Relaxed structures: NiWO4

In NiWO4, one Ni atom in 4 (site 2 of 2) was replaced by Ga, Sb or Pt. All runs used one cell of 24 atoms, in which the atoms and the lattice relaxed.

NiWO4 (C2/m), spin-polarized, relaxed in r2SCAN (VASP):
{"group": "C2/m", "cell": {"a": 9.598, "b": 8.746, "c": 7.724, "beta": 114.46}, "sites": [["Ni", "4g", 0, 0.1869, 0], ["Ni", "4i", 0.1868, 0, 0.3431], ["O", "4i", 0.1505, 0, 0.586], ["O", "4i", 0.1516, 0, 0.0649], ["O", "8j", 0.0046, 0.1503, 0.7406], ["O", "8j", 0.1579, 0.3385, 0.5778], ["O", "8j", 0.1603, 0.3424, 0.0779], ["W", "4h", 0, 0.2154, 0.5], ["W", "4i", 0.2163, 0, 0.8639]]}

NiWO4 (C2/m), spin-polarized, relaxed in PBEsol (VASP):
{"group": "C2/m", "cell": {"a": 9.523, "b": 8.669, "c": 7.725, "beta": 114.57}, "sites": [["Ni", "4g", 0, 0.1865, 0], ["Ni", "4i", 0.1866, 0, 0.3437], ["O", "4i", 0.1501, 0, 0.5855], ["O", "4i", 0.1511, 0, 0.0677], ["O", "8j", 0.0044, 0.15, 0.7421], ["O", "8j", 0.1594, 0.3391, 0.5785], ["O", "8j", 0.1597, 0.3409, 0.0769], ["W", "4h", 0, 0.214, 0.5], ["W", "4i", 0.2149, 0, 0.8646]]}

Ga substituting for Ni (site 2 of 2) in NiWO4 (C2/m), 1 in 4, spin-polarized, relaxed in r2SCAN (VASP):
24
Lattice="4.7781 -4.3616 -0.0176 4.7781 4.3616 -0.0176 -3.1966 0 7.1079" pbc="T T T"
O 6.07 -1.38 0.533
O 1.245 0 0.513
O 6.07 1.38 0.533
W 7.069 0 0.93
O 3.98 -3.063 1.875
O 3.98 3.063 1.875
Ga 0.709 0 2.414
O 6.815 0 2.9
O 1.878 -1.405 2.958
O 1.878 1.405 2.958
W 3.168 -2.498 3.545
W 3.168 2.498 3.545
O 4.425 -1.418 4.097
O -0.401 0 4.138
O 4.425 1.418 4.097
Ni 5.656 0 4.656
O 2.467 -3.059 5.235
O 2.467 3.059 5.235
W -0.74 0 6.138
O 0.276 -1.367 6.524
O 0.276 1.367 6.524
O 5.126 0 6.63
Ni 1.559 -2.698 7.064
Ni 1.559 2.698 7.064

Ga substituting for Ni (site 2 of 2) in NiWO4 (C2/m), 1 in 4, spin-polarized, relaxed in PBEsol (VASP):
24
Lattice="4.7533 -4.3286 -0.0379 4.7533 4.3286 -0.0379 -3.2101 0 7.134" pbc="T T T"
O 6.038 -1.381 0.5
O 1.241 0 0.515
O 6.038 1.381 0.5
W 7.047 0 0.9
O 3.941 -3.039 1.861
O 3.941 3.039 1.861
Ga 0.688 0 2.409
O 6.766 0 2.873
O 1.843 -1.402 2.957
O 1.843 1.402 2.957
W 3.127 -2.498 3.541
W 3.127 2.498 3.541
O 4.381 -1.398 4.085
O -0.419 0 4.148
O 4.381 1.398 4.085
Ni 5.579 0 4.64
O 2.428 -3.046 5.23
O 2.428 3.046 5.23
W -0.765 0 6.155
O 0.261 -1.37 6.538
O 0.261 1.37 6.538
O 5.097 0 6.624
Ni 1.538 -2.678 7.072
Ni 1.538 2.678 7.072

Sb substituting for Ni (site 2 of 2) in NiWO4 (C2/m), 1 in 4, spin-polarized, relaxed in r2SCAN (VASP):
24
Lattice="4.8693 -4.3692 -0.0023 4.8693 4.3692 -0.0023 -3.2341 0 7.4257" pbc="T T T"
O 1.333 0 0.211
O 6.174 -1.384 0.647
O 6.174 1.384 0.647
W 7.184 0 1.07
O 3.882 -2.969 1.996
O 3.882 2.969 1.996
Sb 0.828 0 2.438
O 6.948 0 3.07
O 1.867 -1.466 3.436
O 1.867 1.466 3.436
W 3.26 -2.529 3.764
W 3.26 2.529 3.764
O -0.403 0 4.247
O 4.515 -1.418 4.287
O 4.515 1.418 4.287
Ni 5.777 0 4.914
O 2.578 -3.102 5.452
O 2.578 3.102 5.452
W -0.642 0 6.275
O 0.358 -1.381 6.697
O 0.358 1.381 6.697
O 5.231 0 7.082
Ni 1.648 -2.701 7.305
Ni 1.648 2.701 7.305

Sb substituting for Ni (site 2 of 2) in NiWO4 (C2/m), 1 in 4, spin-polarized, relaxed in PBEsol (VASP):
24
Lattice="4.8464 -4.3287 -0.0758 4.8464 4.3287 -0.0758 -3.3309 0 7.5022" pbc="T T T"
O 1.358 0 0.204
O 6.143 -1.387 0.508
O 6.143 1.387 0.508
W 7.146 0 0.964
O 3.803 -2.933 1.974
O 3.803 2.933 1.974
Sb 0.735 0 2.374
O 6.857 0 2.956
O 1.784 -1.464 3.4
O 1.784 1.464 3.4
W 3.178 -2.517 3.744
W 3.178 2.517 3.744
O 4.427 -1.39 4.268
O -0.476 0 4.294
O 4.427 1.39 4.268
Ni 5.686 0 4.833
O 2.475 -3.083 5.432
O 2.475 3.083 5.432
W -0.723 0 6.314
O 0.278 -1.388 6.736
O 0.278 1.388 6.736
O 5.13 0 7.077
Ni 1.561 -2.693 7.283
Ni 1.561 2.693 7.283
